Relaxed surfaces of Mo5GaC2 (Immm)

Miller indices refer to the conventional cell with roughly a = 3.2 Å, b = 5.7 Å, c = 11.6 Å. A slab's termination, or an adsorbate's site, needn't be the most stable one. Unless it was free, the lattice is the bulk crystal's, which may come from another functional.

A (011) slab (12 C, 6 Ga and 30 Mo atoms), relaxed in r2SCAN:
48
Lattice="6.1506 0 0 1.5377 6.3813 0 0 0 30.3228" pbc="T T F"
Ga 6.164 1.561 7.389
Mo 1.522 3.61 8.034
Mo 4.618 3.563 8.043
C 3.071 4.837 8.926
C 6.144 4.836 8.877
Mo 1.509 0.596 9.341
Mo 4.647 0.587 9.344
Mo 3.075 2.791 9.896
Mo 6.146 2.829 9.937
Mo 4.608 5.072 10.421
Mo 1.542 5.03 10.467
C 3.076 0.774 10.936
C 6.155 0.752 10.933
Mo 1.542 1.924 12.053
Mo 4.611 1.914 12.054
Ga 3.09 4.138 12.533
Ga 6.137 4.14 12.53
Mo 1.54 6.34 13.018
Mo 4.611 6.354 13.018
C 1.534 1.173 14.099
C 4.617 1.167 14.102
Mo 1.537 3.305 14.622
Mo 4.614 3.3 14.626
Mo 3.077 5.501 15.159
Mo 6.149 5.5 15.164
Mo 3.075 1.32 15.697
Mo 6.152 1.315 15.701
C 6.154 3.447 16.224
C 3.071 3.453 16.22
Mo 4.615 4.647 17.305
Mo 1.535 4.662 17.305
Ga 1.551 0.48 17.793
Ga 4.598 0.483 17.789
Mo 3.078 2.706 18.269
Mo 6.147 2.697 18.269
C 4.612 3.847 19.387
C 1.533 3.868 19.39
Mo 4.618 5.93 19.901
Mo 1.533 5.971 19.856
Mo 1.542 1.791 20.386
Mo 4.614 1.829 20.426
Mo 3.041 4.033 20.978
Mo 6.179 4.024 20.981
C 3.082 6.165 21.446
C 6.155 6.164 21.396
Mo 6.167 1.01 22.289
Mo 3.07 1.057 22.28
Ga 1.524 3.059 22.934

A (121) slab (10 C, 5 Ga and 25 Mo atoms), relaxed in r2SCAN:
40
Lattice="6.5639 0 0 -2.4493 7.4834 0 0 0 23.8252" pbc="T T F"
C 5.352 3.017 7.34
Mo 0.093 4.67 7.514
Mo 4.878 0.976 7.593
Ga 2.676 5.736 7.594
Mo 0.716 2.088 7.748
Mo 3.34 3.159 8.022
C 2.662 1.097 8.112
Mo -1.319 6.958 8.101
C -0.551 5.349 9.39
Mo 0.959 7 9.441
Mo 5.503 3.141 9.574
Mo 1.439 4.27 9.748
Ga 5.94 0.489 9.889
Mo 1.862 1.586 10.125
Mo 3.945 5.352 10.104
C 3.414 3.174 10.197
C 2.619 0.019 11.492
Mo 4.146 1.602 11.608
Mo -0.348 5.336 11.588
Ga 0.104 2.653 11.913
Mo 2.161 6.394 11.913
Mo 2.625 3.703 12.217
Mo -1.893 7.453 12.237
C 4.153 5.286 12.333
C 3.358 2.132 13.628
Mo 4.91 3.72 13.7
Mo 0.378 7.437 13.721
Ga 0.832 4.817 13.937
Mo 5.333 1.036 14.077
Mo 1.269 2.165 14.251
Mo 3.364 5.789 14.384
C -1.69 7.44 14.435
C 4.11 4.209 15.714
Mo -0.922 5.831 15.724
Mo 3.432 2.147 15.803
Mo -0.508 3.218 16.078
Mo 1.894 4.33 16.232
Ga 1.646 7.053 16.231
Mo 0.115 0.635 16.311
C 1.42 2.289 16.486
